Relaxed structures from a DFT study of these cases:
- an inhibitor layer of ethanethiol (bound by EtSH + NH2* → C2H5S* + NH3) on amorphous Si3N4 with 4.3 NH2 and 4.3 NH per nm²
- a full inhibitor layer of ethanethiol (bound by EtSH + NH2* → C2H5S* + NH3) on amorphous Si3N4 with 4.3 NH2 and 4.3 NH per nm²

They can include metastable forms and reference structures, such as a clean host or a free molecule. Learned potentials proposed many of the starting structures, and made any amorphous part.

A slab (H28N46Si31), relaxed in r2SCAN+rVV10 with the first 39 atoms held:
105
Lattice="10.7284 0 0 0.5929 10.8538 0 0 0 27.5" pbc="T T F"
H 2.188 4.547 6
H 5.754 2.33 6.18
H 10.494 4.261 6.169
H 3.997 7.335 6.398
H 6.981 8.052 6.417
H 3.483 2.948 6.589
H 6.258 10.457 6.727
H 5.228 4.859 6.786
Si 1.007 4.577 6.898
H 1.956 8.568 7.009
H 10.335 1.802 7.178
N 3.734 6.919 7.282
Si 5.192 1.868 7.478
N 3.711 2.662 7.536
N 8.811 6.255 7.483
H 2.967 10.382 7.474
N 5.474 0.144 7.553
H 8.732 0.884 7.605
H 11.187 8.916 7.608
N 0.959 6.191 7.706
Si 7.428 7.49 7.714
N 8.138 0.096 7.828
Si 4.791 5.75 7.882
Si 2.231 7.385 7.867
N 10.335 8.554 8.019
N 1.193 3.546 8.275
Si 10.277 6.88 8.401
N 3.258 10.443 8.433
Si 10.619 2.415 8.501
N 6.178 6.616 8.522
Si 6.697 0.455 8.707
N 6.376 2.136 8.839
Si 2.889 3.427 8.774
Si 9.291 9.658 8.783
Si 8.696 4.95 8.914
N 7.897 8.588 8.904
N 9.094 3.269 8.985
N 3.942 4.813 9.137
N 2.371 7.853 9.543
Si 2.262 0.796 9.616
N 0.541 1.135 9.557
Si 3.484 9.262 9.631
Si 7.498 3.028 9.839
N 9.795 5.969 9.782
N 7.277 4.741 9.897
N 3.079 2.261 9.997
N 4.979 8.627 9.998
Si 6.638 8.919 10.039
Si 6.423 6.2 10.215
N 7.104 10.531 10.345
N 9.649 10.518 10.316
Si 3.922 5.09 10.826
N 3.425 10.561 10.811
Si 10.532 0.265 10.899
Si 1.964 7.063 11.103
N 7.032 7.591 11.1
N 5.012 6.282 11.248
N 2.298 5.337 11.284
Si 10.029 5.747 11.438
N 7.793 2.456 11.457
Si 8.428 10.336 11.509
Si 3.653 2.448 11.625
N 4.638 3.788 11.601
Si 4.703 7.944 11.613
N 0.965 9.676 11.614
N 10.509 4.113 11.787
N 11.107 7.048 11.755
N 3.036 7.986 12.144
N 4.739 1.269 12.251
N 10.499 1.358 12.263
Si 9.446 2.758 12.271
Si 4.375 10.705 12.269
Si 1.427 4.235 12.366
Si 10.638 8.57 12.424
N 8.96 8.859 12.373
Si 6.457 1.771 12.544
H 5.112 4.003 12.475
N 8.737 6.032 12.523
Si 7.916 7.512 12.543
N 2.217 2.701 12.577
N 5.26 9.277 12.587
Si 2.142 9.357 12.843
N 7.389 0.384 12.896
H 8.502 5.3 13.18
Si 1.278 1.387 13.265
N 2.941 10.817 13.328
H 5.766 9.12 13.452
H 7.903 10.686 13.738
N 6.229 2.894 13.82
N 9.088 3.187 13.921
N 0.862 8.789 13.873
N 1.297 4.843 13.996
N 7.026 7.63 14.033
H 0.947 5.793 14.054
H 7.064 3.317 14.209
H 6.392 6.867 14.241
H 9.845 3.754 14.294
H 8.979 2.383 14.531
H 5.521 2.684 14.507
H 2.157 4.79 14.528
H 0.966 8.125 14.625
H 7.615 7.782 14.842
N 0.853 1.65 14.908
H 0.727 2.605 15.212
H 1.45 1.154 15.553

A slab (C6H37N43S3Si31), relaxed in r2SCAN+rVV10 with the first 39 atoms held:
120
Lattice="10.7284 0 0 0.5929 10.8538 0 0 0 27.5" pbc="T T F"
H 2.188 4.547 6
H 5.754 2.33 6.18
H 10.494 4.261 6.169
H 3.997 7.335 6.398
H 6.981 8.052 6.417
H 3.483 2.948 6.589
H 6.258 10.457 6.727
H 5.228 4.859 6.786
Si 1.007 4.577 6.898
H 1.956 8.568 7.009
H 10.335 1.802 7.178
N 3.734 6.919 7.282
Si 5.192 1.868 7.478
N 3.711 2.662 7.536
N 8.811 6.255 7.483
H 2.967 10.382 7.474
N 5.474 0.144 7.553
H 8.732 0.884 7.605
H 11.187 8.916 7.608
N 0.959 6.191 7.706
Si 7.428 7.49 7.714
N 8.138 0.096 7.828
Si 4.791 5.75 7.882
Si 2.231 7.385 7.867
N 10.335 8.554 8.019
N 1.193 3.546 8.275
Si 10.277 6.88 8.401
N 3.258 10.443 8.433
Si 10.619 2.415 8.501
N 6.178 6.616 8.522
Si 6.697 0.455 8.707
N 6.376 2.136 8.839
Si 2.889 3.427 8.774
Si 9.291 9.658 8.783
Si 8.696 4.95 8.914
N 7.897 8.588 8.904
N 9.094 3.269 8.985
N 3.942 4.813 9.137
N 2.371 7.853 9.543
Si 2.256 0.797 9.614
N 0.536 1.146 9.569
Si 3.481 9.262 9.636
Si 7.499 3.027 9.844
N 9.8 5.952 9.78
N 7.276 4.74 9.899
N 3.073 2.262 9.998
N 4.981 8.648 10.035
Si 6.643 8.916 10.04
Si 6.421 6.199 10.216
N 7.101 10.53 10.343
N 9.644 10.534 10.318
Si 3.926 5.09 10.821
N 3.411 10.564 10.807
Si 10.525 0.281 10.912
Si 1.964 7.065 11.098
N 7.036 7.588 11.096
N 5.006 6.286 11.232
N 2.301 5.337 11.279
Si 10.03 5.763 11.444
N 7.79 2.455 11.466
Si 8.422 10.34 11.51
Si 3.659 2.45 11.618
N 4.646 3.787 11.591
Si 4.702 7.936 11.634
N 0.955 9.695 11.62
N 11.097 7.075 11.694
N 10.507 4.125 11.834
N 3.034 7.983 12.143
N 4.733 1.26 12.233
N 10.499 1.366 12.298
Si 9.428 2.767 12.3
Si 4.365 10.703 12.254
Si 1.433 4.255 12.366
Si 10.631 8.569 12.41
N 8.949 8.857 12.356
Si 6.446 1.764 12.55
H 5.111 4.004 12.469
N 8.749 6.047 12.542
N 2.223 2.714 12.58
Si 7.902 7.509 12.552
N 5.267 9.273 12.628
Si 2.129 9.344 12.837
N 7.383 0.383 12.904
H 8.507 5.276 13.153
Si 1.301 1.401 13.274
N 2.935 10.806 13.322
H 5.316 9.125 13.632
H 7.807 10.642 13.705
N 6.172 2.867 13.826
N 8.997 3.212 13.921
H 3.714 5.426 13.929
N 0.869 8.731 13.861
H 6.93 3.406 14.218
S 1.344 5.179 14.31
H 9.815 3.55 14.423
S 6.748 7.462 14.387
H 1.02 7.917 14.446
H 8.654 2.425 14.465
H 5.403 2.707 14.458
H 9.371 0.081 14.812
C 3.114 5.09 14.779
H 3.348 4.045 14.99
H 7.866 5.401 15.015
H 9.685 7.151 15.146
S 0.986 1.927 15.329
C 7.705 6.365 15.5
H 1.545 10.387 15.636
H 3.182 7.022 15.75
C 9.621 0.14 15.872
C 3.376 5.973 15.984
C 9.009 6.967 15.981
C 0.381 0.358 16.06
H 9.044 0.947 16.331
H 4.422 5.887 16.288
H 7.02 6.196 16.334
H 9.912 10.05 16.333
H 8.834 7.912 16.495
H 9.511 6.28 16.668
H 2.747 5.686 16.829
H 0.639 0.444 17.117
